Relaxed structures from a DFT study of the etch step *Al + *OH + HCl(g) → *Al-Cl + H2O(g) (HCl turning OH into H2O; once the site has reacted with 1 HCl) on bare α-Al2O3(0001)

They can include metastable forms and reference structures, such as a clean host or a free molecule. Learned potentials proposed many of the starting structures, and made any amorphous part.

A slab (Al56ClHO84), relaxed in r2SCAN+rVV10 with the first 35 atoms held:
142
Lattice="12.5758 0 0 -6.2879 10.891 0 0 0 25" pbc="T T F"
Al 0.001 0 6
Al 8.085 1.556 6
Al 3.594 3.112 6
Al -0.897 4.668 6
Al 7.187 6.224 6
Al 2.696 7.78 6
Al -1.796 9.335 6
O 11.002 0.59 6.137
O 1.299 1.069 6.137
O 3.871 1.453 6.137
O 6.511 2.146 6.137
O 9.383 2.625 6.137
O -0.621 3.009 6.137
O 2.019 3.702 6.137
O 4.892 4.181 6.137
O 7.464 4.565 6.137
O -2.472 5.258 6.137
O 0.401 5.737 6.137
O 2.972 6.121 6.137
O 5.612 6.814 6.137
O -4.091 7.293 6.137
O -1.519 7.677 6.137
O 1.121 8.369 6.137
O 3.994 8.848 6.137
O 6.565 9.233 6.137
O -3.37 9.925 6.137
O -0.498 10.404 6.137
O 2.074 10.789 6.137
Al 5.391 1.038 7.002
Al 0.899 2.594 7.002
Al 8.984 4.149 7.002
Al 4.492 5.705 7.002
Al 0.001 7.261 7.002
Al -4.491 8.817 7.002
Al 3.594 10.373 7.002
Al 2.692 0.52 7.28
Al 10.782 2.075 7.285
Al 6.291 3.632 7.284
Al 1.795 5.188 7.284
Al -2.694 6.74 7.283
Al 5.39 8.299 7.283
Al 0.902 9.853 7.284
O 4.28 0.061 8.287
O 6.791 0.565 8.286
O 9.597 0.934 8.278
O -0.211 1.618 8.277
O 2.307 2.117 8.28
O 5.099 2.487 8.285
O 7.862 3.168 8.288
O 10.377 3.676 8.274
O 0.618 4.048 8.282
O 3.376 4.735 8.279
O 5.891 5.227 8.28
O 8.691 5.599 8.28
O -1.112 6.29 8.28
O 1.403 6.79 8.281
O 4.205 7.158 8.282
O 6.971 7.838 8.28
O -3.089 8.335 8.276
O -0.286 8.721 8.287
O 2.482 9.399 8.28
O 4.998 9.895 8.279
O -4.776 10.264 8.275
Al 0.004 0 9.171
Al 8.097 1.551 9.181
Al 3.585 3.125 9.16
Al -0.9 4.667 9.173
Al 7.184 6.218 9.178
Al 2.697 7.782 9.179
Al -1.798 9.323 9.174
Al 5.391 1.04 9.556
Al 0.888 2.603 9.615
Al 8.984 4.152 9.589
Al 4.49 5.715 9.589
Al 0.007 7.259 9.59
Al -4.5 8.801 9.575
Al 3.605 10.375 9.588
O -0.635 3.235 10.441
O 8.381 0.109 10.47
O 11.19 0.484 10.467
O 1.134 0.967 10.451
O 3.873 1.654 10.496
O 6.652 2.02 10.513
O 9.193 2.53 10.477
O 2.213 3.57 10.492
O 4.708 4.088 10.468
O 7.469 4.772 10.478
O -2.303 5.154 10.475
O 0.221 5.645 10.473
O 2.981 6.327 10.483
O 5.79 6.706 10.478
O 8.302 7.196 10.477
O -1.504 7.897 10.478
O 1.299 8.264 10.48
O 3.816 8.754 10.476
O 6.587 9.444 10.478
O -3.191 9.798 10.452
O -0.683 10.343 10.512
Al 2.678 0.471 11.364
Al 10.814 2.088 11.474
Al 6.289 3.645 11.487
Al 1.78 5.172 11.499
Al -2.691 6.741 11.476
Al 5.398 8.313 11.475
Al 0.926 9.851 11.487
Al 3.593 3.156 11.726
Al -0.883 4.66 11.749
Al 0.011 0.045 11.762
Al 8.118 1.559 11.767
Al 7.187 6.23 11.759
Al 2.703 7.774 11.759
Al -1.794 9.337 11.771
Al 5.427 1.038 12.519
O 4.065 0.017 12.591
O 7.001 0.441 12.62
O 9.633 1.143 12.622
O -0.36 1.574 12.574
O 5.08 2.695 12.614
O 7.689 3.086 12.621
O -2.014 3.568 12.624
O 0.626 4.221 12.59
O 3.198 4.643 12.632
O 6.061 5.122 12.626
O 8.706 5.811 12.625
O -1.293 6.196 12.613
O 1.576 6.675 12.629
O 4.224 7.372 12.628
O 6.791 7.756 12.625
O -2.923 8.241 12.623
O -0.273 8.923 12.628
O 2.32 9.304 12.624
O 5.19 9.802 12.621
O -4.742 10.497 12.602
O 2.412 2.039 12.708
Al 8.989 4.154 12.792
Al 4.491 5.717 12.805
Al 0.002 7.262 12.796
Al -4.497 8.832 12.78
Al 3.614 10.377 12.802
Al 0.75 2.665 13.312
H 2.835 1.612 13.469
Cl 0.969 2.531 15.417

A slab (Al56Cl2H2O84), relaxed in r2SCAN+rVV10 with the first 35 atoms held:
144
Lattice="12.5758 0 0 -6.2879 10.891 0 0 0 25" pbc="T T F"
Al 0.001 0 6
Al 8.085 1.556 6
Al 3.594 3.112 6
Al -0.897 4.668 6
Al 7.187 6.224 6
Al 2.696 7.78 6
Al -1.796 9.335 6
O 11.002 0.59 6.137
O 1.299 1.069 6.137
O 3.871 1.453 6.137
O 6.511 2.146 6.137
O 9.383 2.625 6.137
O -0.621 3.009 6.137
O 2.019 3.702 6.137
O 4.892 4.181 6.137
O 7.464 4.565 6.137
O -2.472 5.258 6.137
O 0.401 5.737 6.137
O 2.972 6.121 6.137
O 5.612 6.814 6.137
O -4.091 7.293 6.137
O -1.519 7.677 6.137
O 1.121 8.369 6.137
O 3.994 8.848 6.137
O 6.565 9.233 6.137
O -3.37 9.925 6.137
O -0.498 10.404 6.137
O 2.074 10.789 6.137
Al 5.391 1.038 7.002
Al 0.899 2.594 7.002
Al 8.984 4.149 7.002
Al 4.492 5.705 7.002
Al 0.001 7.261 7.002
Al -4.491 8.817 7.002
Al 3.594 10.373 7.002
Al 2.69 0.519 7.278
Al 10.782 2.075 7.284
Al 6.293 3.635 7.284
Al 1.795 5.188 7.286
Al -2.696 6.74 7.285
Al 5.391 8.298 7.284
Al 0.902 9.851 7.284
O 4.285 0.06 8.282
O 6.793 0.567 8.287
O 9.597 0.933 8.276
O -0.211 1.621 8.273
O 2.312 2.121 8.281
O 5.099 2.49 8.281
O 7.858 3.162 8.296
O 10.377 3.674 8.278
O 0.617 4.05 8.287
O 3.375 4.739 8.279
O 5.892 5.229 8.281
O 8.691 5.593 8.278
O -1.111 6.29 8.289
O 1.4 6.791 8.287
O 4.203 7.159 8.285
O 6.97 7.836 8.279
O -3.09 8.329 8.272
O -0.288 8.726 8.297
O 2.479 9.398 8.282
O 4.993 9.895 8.271
O -4.775 10.265 8.267
Al 8.107 1.545 9.189
Al 3.588 3.135 9.16
Al -0.905 4.667 9.183
Al 7.189 6.217 9.183
Al 2.695 7.785 9.184
Al -1.813 9.317 9.177
Al -6.284 10.889 9.157
Al 5.391 1.041 9.515
Al 0.891 2.604 9.61
Al 8.981 4.153 9.593
Al 4.494 5.725 9.591
Al 0.005 7.26 9.599
Al -4.507 8.795 9.596
Al 3.606 10.37 9.587
O 1.138 0.97 10.432
O -0.63 3.236 10.449
O 6.567 9.453 10.45
O -3.18 9.795 10.424
O 8.386 0.109 10.472
O 11.185 0.486 10.458
O 3.893 1.646 10.495
O 6.621 2.004 10.537
O 9.185 2.528 10.482
O 2.215 3.57 10.5
O 4.708 4.099 10.463
O 7.469 4.769 10.486
O -2.304 5.152 10.487
O 0.224 5.641 10.496
O 2.981 6.327 10.491
O 5.791 6.71 10.485
O 8.304 7.18 10.463
O -1.503 7.904 10.491
O 1.296 8.265 10.491
O 3.816 8.756 10.483
O -0.684 10.385 10.544
Al 2.674 0.447 11.343
Al 10.81 2.082 11.466
Al 6.292 3.66 11.507
Al 1.785 5.169 11.513
Al -2.705 6.757 11.493
Al 5.418 8.318 11.483
Al 0.928 9.853 11.511
Al 0.015 0.025 11.73
Al 3.609 3.166 11.724
Al 8.119 1.554 11.792
Al -0.88 4.656 11.767
Al 7.199 6.261 11.769
Al 2.708 7.773 11.765
Al -1.823 9.336 11.798
Al 5.429 1.037 12.248
O -0.362 1.556 12.55
O 4.059 0.035 12.569
O 6.987 0.443 12.611
O 9.64 1.139 12.628
O 5.091 2.687 12.587
O 7.696 3.091 12.623
O -2.011 3.559 12.631
O 0.632 4.198 12.636
O 3.206 4.647 12.64
O 6.073 5.14 12.635
O 8.708 5.817 12.639
O -1.294 6.195 12.626
O 1.577 6.671 12.638
O 4.231 7.38 12.635
O 6.819 7.79 12.619
O -2.963 8.254 12.633
O -0.285 8.923 12.631
O 2.32 9.299 12.637
O 5.197 9.805 12.625
O -4.743 10.496 12.555
O 2.442 2.041 12.69
Al 8.993 4.16 12.774
Al 4.499 5.724 12.8
Al 0.002 7.265 12.785
Al 3.616 10.372 12.793
Al -4.506 8.871 13.055
Al 0.782 2.602 13.263
H 2.913 1.583 13.405
H -4.926 10.761 15.176
Cl 1.017 2.023 15.357
Cl -4.675 9.463 15.385

A slab (Al56Cl2H2O84), relaxed in r2SCAN+rVV10 with the first 35 atoms held:
144
Lattice="12.5758 0 0 -6.2879 10.891 0 0 0 25" pbc="T T F"
Al 0.001 0 6
Al 8.085 1.556 6
Al 3.594 3.112 6
Al -0.897 4.668 6
Al 7.187 6.224 6
Al 2.696 7.78 6
Al -1.796 9.335 6
O 11.002 0.59 6.137
O 1.299 1.069 6.137
O 3.871 1.453 6.137
O 6.511 2.146 6.137
O 9.383 2.625 6.137
O -0.621 3.009 6.137
O 2.019 3.702 6.137
O 4.892 4.181 6.137
O 7.464 4.565 6.137
O -2.472 5.258 6.137
O 0.401 5.737 6.137
O 2.972 6.121 6.137
O 5.612 6.814 6.137
O -4.091 7.293 6.137
O -1.519 7.677 6.137
O 1.121 8.369 6.137
O 3.994 8.848 6.137
O 6.565 9.233 6.137
O -3.37 9.925 6.137
O -0.498 10.404 6.137
O 2.074 10.789 6.137
Al 5.391 1.038 7.002
Al 0.899 2.594 7.002
Al 8.984 4.149 7.002
Al 4.492 5.705 7.002
Al 0.001 7.261 7.002
Al -4.491 8.817 7.002
Al 3.594 10.373 7.002
Al 2.691 0.518 7.286
Al 10.785 2.067 7.287
Al 6.283 3.63 7.283
Al 1.8 5.186 7.284
Al -2.69 6.749 7.277
Al 5.388 8.305 7.284
Al 0.901 9.852 7.285
O 4.281 0.065 8.28
O 6.786 0.559 8.28
O 9.583 0.957 8.297
O -0.214 1.622 8.275
O 2.305 2.118 8.28
O 5.101 2.488 8.285
O 7.866 3.172 8.297
O 10.38 3.687 8.279
O 0.629 4.047 8.277
O 3.388 4.729 8.284
O 5.915 5.216 8.3
O 8.681 5.593 8.277
O -1.124 6.268 8.293
O 1.402 6.784 8.282
O 4.21 7.151 8.282
O 6.967 7.848 8.269
O -3.09 8.329 8.271
O -0.286 8.71 8.276
O 2.48 9.403 8.282
O 4.986 9.905 8.272
O -4.778 10.267 8.272
Al 12.574 -0.001 9.181
Al 8.056 1.539 9.197
Al 3.589 3.11 9.17
Al -0.861 4.648 9.178
Al 7.182 6.262 9.16
Al 2.705 7.785 9.181
Al -1.796 9.33 9.167
Al 8.983 4.155 9.483
Al 5.376 1.03 9.588
Al 0.898 2.588 9.623
Al 4.487 5.698 9.602
Al 0.013 7.258 9.587
Al -4.503 8.821 9.613
Al 3.606 10.382 9.603
O -0.627 3.239 10.434
O 8.296 7.157 10.441
O -1.502 7.889 10.446
O 6.557 9.453 10.443
O -3.169 9.808 10.422
O 8.372 0.128 10.478
O 11.186 0.495 10.472
O 1.132 0.962 10.451
O 3.855 1.653 10.5
O 6.661 2.016 10.492
O 9.195 2.624 10.549
O 2.211 3.574 10.497
O 4.722 4.072 10.486
O 0.19 5.637 10.477
O 2.975 6.319 10.483
O 5.805 6.685 10.459
O 1.3 8.26 10.473
O 3.817 8.751 10.475
O -0.685 10.316 10.495
O 7.579 4.73 10.614
O -2.406 5.125 10.557
Al 2.662 0.439 11.382
Al -2.676 6.823 11.409
Al 10.853 2.063 11.522
Al 6.268 3.607 11.546
Al 1.781 5.165 11.508
Al 5.423 8.334 11.497
Al 0.897 9.835 11.48
Al 3.579 3.133 11.737
Al 0.041 0.012 11.784
Al 8.086 1.523 11.812
Al -0.878 4.648 11.793
Al 7.133 6.288 11.753
Al 2.705 7.772 11.757
Al -1.836 9.335 11.776
Al 8.983 4.056 12.049
O -2.99 8.223 12.548
O 4.06 0.005 12.615
O 6.972 0.412 12.647
O 9.628 1.117 12.616
O -0.337 1.554 12.594
O 7.678 3.068 12.606
O -2.033 3.559 12.588
O 0.632 4.216 12.607
O 3.201 4.636 12.636
O 6.055 5.136 12.627
O -1.323 6.209 12.603
O 1.56 6.675 12.622
O 4.228 7.366 12.62
O 6.835 7.799 12.582
O -0.3 8.91 12.618
O 2.307 9.3 12.619
O 5.183 9.799 12.629
O -4.724 10.443 12.57
Al 5.408 1.019 12.729
O 2.401 2.027 12.72
O 5.061 2.673 12.654
O 8.703 5.755 12.653
Al -0.013 7.258 12.831
Al 3.609 10.36 12.845
Al 4.483 5.715 12.857
Al -4.492 8.844 13.243
Al 0.75 2.659 13.348
H 2.796 1.58 13.486
H 8.902 6.02 13.56
Cl 0.999 2.556 15.439
Cl -4.381 8.65 15.358

A slab (Al56Cl2H2O84), relaxed in r2SCAN+rVV10 with the first 35 atoms held:
144
Lattice="12.5758 0 0 -6.2879 10.891 0 0 0 25" pbc="T T F"
Al 0.001 0 6
Al 8.085 1.556 6
Al 3.594 3.112 6
Al -0.897 4.668 6
Al 7.187 6.224 6
Al 2.696 7.78 6
Al -1.796 9.335 6
O 11.002 0.59 6.137
O 1.299 1.069 6.137
O 3.871 1.453 6.137
O 6.511 2.146 6.137
O 9.383 2.625 6.137
O -0.621 3.009 6.137
O 2.019 3.702 6.137
O 4.892 4.181 6.137
O 7.464 4.565 6.137
O -2.472 5.258 6.137
O 0.401 5.737 6.137
O 2.972 6.121 6.137
O 5.612 6.814 6.137
O -4.091 7.293 6.137
O -1.519 7.677 6.137
O 1.121 8.369 6.137
O 3.994 8.848 6.137
O 6.565 9.233 6.137
O -3.37 9.925 6.137
O -0.498 10.404 6.137
O 2.074 10.789 6.137
Al 5.391 1.038 7.002
Al 0.899 2.594 7.002
Al 8.984 4.149 7.002
Al 4.492 5.705 7.002
Al 0.001 7.261 7.002
Al -4.491 8.817 7.002
Al 3.594 10.373 7.002
Al 2.696 0.519 7.278
Al 10.781 2.076 7.286
Al 6.29 3.63 7.282
Al 1.795 5.187 7.284
Al -2.694 6.741 7.283
Al 5.389 8.299 7.283
Al 0.901 9.855 7.285
O 4.278 0.06 8.28
O 6.794 0.562 8.284
O 9.594 0.935 8.287
O -0.217 1.62 8.279
O 2.297 2.118 8.27
O 5.104 2.49 8.276
O 7.871 3.177 8.28
O 10.381 3.676 8.277
O 0.614 4.048 8.285
O 3.377 4.734 8.278
O 5.892 5.23 8.281
O 8.694 5.603 8.282
O -1.111 6.285 8.284
O 1.405 6.786 8.286
O 4.203 7.159 8.284
O 6.971 7.838 8.281
O -3.087 8.334 8.277
O -0.282 8.709 8.279
O 2.481 9.399 8.286
O 4.996 9.896 8.284
O -4.779 10.263 8.276
Al 3.587 3.112 9.142
Al 0.001 0.002 9.171
Al 8.085 1.564 9.181
Al -0.902 4.666 9.179
Al 7.186 6.217 9.179
Al 2.696 7.783 9.182
Al -1.785 9.326 9.165
Al 5.4 1.038 9.597
Al 0.886 2.607 9.608
Al 8.987 4.151 9.586
Al 4.491 5.712 9.583
Al 0.006 7.255 9.589
Al -4.499 8.8 9.568
Al 3.595 10.381 9.589
O 1.122 0.968 10.443
O 3.855 1.67 10.442
O -3.191 9.797 10.444
O 8.371 0.109 10.489
O 11.183 0.485 10.483
O 6.693 2.04 10.47
O 9.2 2.54 10.489
O -0.631 3.232 10.457
O 2.207 3.576 10.487
O 4.715 4.088 10.462
O 7.475 4.772 10.482
O -2.303 5.15 10.483
O 0.222 5.641 10.486
O 2.986 6.324 10.49
O 5.786 6.704 10.481
O 8.301 7.201 10.48
O -1.5 7.886 10.483
O 1.292 8.258 10.49
O 3.811 8.761 10.484
O 6.589 9.443 10.483
O -0.684 10.304 10.472
Al 2.695 0.48 11.31
Al 10.801 2.089 11.485
Al 6.29 3.621 11.474
Al 1.786 5.165 11.499
Al -2.688 6.747 11.478
Al 5.394 8.312 11.478
Al 0.894 9.87 11.487
Al 3.616 3.139 11.69
Al 0.013 0.046 11.763
Al 8.08 1.559 11.766
Al -0.881 4.657 11.761
Al 7.184 6.226 11.761
Al 2.692 7.781 11.764
Al -1.786 9.363 11.756
O 4.074 0.043 12.569
O 6.946 0.464 12.64
O 9.61 1.147 12.626
O -0.362 1.569 12.611
O 2.419 2.014 12.626
O 5.085 2.674 12.591
O 7.678 3.084 12.634
O -2.013 3.567 12.638
O 0.629 4.217 12.62
O 3.202 4.617 12.625
O 6.058 5.112 12.619
O 8.706 5.816 12.626
O -1.292 6.194 12.621
O 1.575 6.669 12.633
O 4.217 7.373 12.629
O 6.789 7.756 12.624
O -2.914 8.255 12.613
O -0.283 8.937 12.642
O 2.299 9.314 12.627
O 5.188 9.804 12.624
O -4.73 10.508 12.591
Al 8.983 4.155 12.749
Al -4.495 8.836 12.733
Al 4.486 5.711 12.759
Al 0 7.271 12.757
Al 3.604 10.379 12.761
Al 5.395 1.05 13.002
H 2.793 1.479 13.342
Al 0.805 2.643 13.267
Cl 4.834 1.243 15.432
H 3.599 1.723 15.352
Cl 1.406 2.388 15.36

A slab (Al56Cl2O83), relaxed in r2SCAN+rVV10 with the first 35 atoms held:
141
Lattice="12.5758 0 0 -6.2879 10.891 0 0 0 25" pbc="T T F"
Al 0.001 0 6
Al 8.085 1.556 6
Al 3.594 3.112 6
Al -0.897 4.668 6
Al 7.187 6.224 6
Al 2.696 7.78 6
Al -1.796 9.335 6
O 11.002 0.59 6.137
O 1.299 1.069 6.137
O 3.871 1.453 6.137
O 6.511 2.146 6.137
O 9.383 2.625 6.137
O -0.621 3.009 6.137
O 2.019 3.702 6.137
O 4.892 4.181 6.137
O 7.464 4.565 6.137
O -2.472 5.258 6.137
O 0.401 5.737 6.137
O 2.972 6.121 6.137
O 5.612 6.814 6.137
O -4.091 7.293 6.137
O -1.519 7.677 6.137
O 1.121 8.369 6.137
O 3.994 8.848 6.137
O 6.565 9.233 6.137
O -3.37 9.925 6.137
O -0.498 10.404 6.137
O 2.074 10.789 6.137
Al 5.391 1.038 7.002
Al 0.899 2.594 7.002
Al 8.984 4.149 7.002
Al 4.492 5.705 7.002
Al 0.001 7.261 7.002
Al -4.491 8.817 7.002
Al 3.594 10.373 7.002
Al 2.697 0.517 7.279
Al 10.781 2.073 7.284
Al 6.292 3.633 7.284
Al 1.797 5.191 7.283
Al -2.695 6.743 7.28
Al 5.388 8.298 7.282
Al 0.9 9.856 7.285
O 4.274 0.068 8.284
O 6.793 0.564 8.278
O 9.595 0.939 8.283
O -0.212 1.621 8.286
O 2.295 2.123 8.275
O 5.102 2.489 8.279
O 7.875 3.181 8.279
O 10.381 3.68 8.271
O 0.625 4.046 8.29
O 3.368 4.735 8.282
O 5.891 5.235 8.278
O 8.695 5.603 8.285
O -1.114 6.282 8.281
O 1.404 6.785 8.285
O 4.199 7.157 8.288
O 6.969 7.839 8.281
O -3.088 8.332 8.266
O -0.28 8.705 8.272
O 2.482 9.397 8.285
O 4.995 9.891 8.277
O -4.78 10.268 8.274
Al 3.589 3.115 9.118
Al -0.897 4.663 9.141
Al 8.083 1.562 9.177
Al 7.182 6.219 9.185
Al 2.689 7.779 9.192
Al -1.781 9.321 9.163
Al 6.289 10.883 9.169
Al 5.41 1.038 9.62
Al 0.893 2.608 9.631
Al 8.973 4.167 9.584
Al 4.491 5.736 9.594
Al 0.009 7.268 9.598
Al -4.505 8.79 9.567
Al 3.587 10.365 9.584
O 11.194 0.479 10.444
O 6.709 2.065 10.446
O -0.652 3.245 10.443
O 4.735 4.104 10.433
O -3.188 9.774 10.41
O -0.685 10.291 10.443
O 8.379 0.122 10.472
O 1.146 0.986 10.472
O 3.819 1.696 10.455
O 9.216 2.567 10.492
O 7.471 4.783 10.485
O -2.313 5.148 10.508
O 0.23 5.638 10.467
O 2.981 6.313 10.51
O 5.794 6.723 10.482
O 8.302 7.197 10.474
O -1.503 7.888 10.475
O 1.299 8.262 10.492
O 3.816 8.755 10.484
O 6.598 9.461 10.485
O 2.202 3.556 10.557
Al 2.733 0.41 11.263
Al 10.783 2.04 11.362
Al 6.31 3.621 11.495
Al -2.701 6.795 11.483
Al 5.4 8.329 11.487
Al 0.887 9.896 11.5
Al 3.708 3.203 11.632
Al 1.768 5.137 11.568
Al -0.882 4.748 11.673
Al 0.032 0.087 11.782
Al 8.045 1.555 11.775
Al 7.184 6.246 11.772
Al 2.693 7.782 11.77
Al -1.769 9.402 11.771
O 4.068 0.106 12.496
O 6.892 0.482 12.575
O 9.61 1.169 12.592
O -0.418 1.597 12.569
O 5.082 2.654 12.564
O 7.713 3.106 12.628
O 0.549 4.233 12.645
O 6.049 5.128 12.618
O 8.716 5.822 12.629
O -1.297 6.235 12.606
O 4.221 7.364 12.641
O 6.815 7.798 12.626
O -2.927 8.296 12.606
O -0.279 8.946 12.643
O 2.309 9.326 12.624
O 5.188 9.833 12.619
O -4.707 10.585 12.592
O 3.199 4.578 12.654
O 1.57 6.67 12.652
O -1.927 3.602 12.756
Al 9.014 4.168 12.789
Al 4.473 5.702 12.841
Al 0.004 7.292 12.83
Al -4.491 8.906 12.811
Al 3.601 10.402 12.808
Al 5.369 1.05 13.239
Al -0.305 3.01 13.532
Cl 5.289 1.013 15.358
Cl -0.256 2.928 15.619
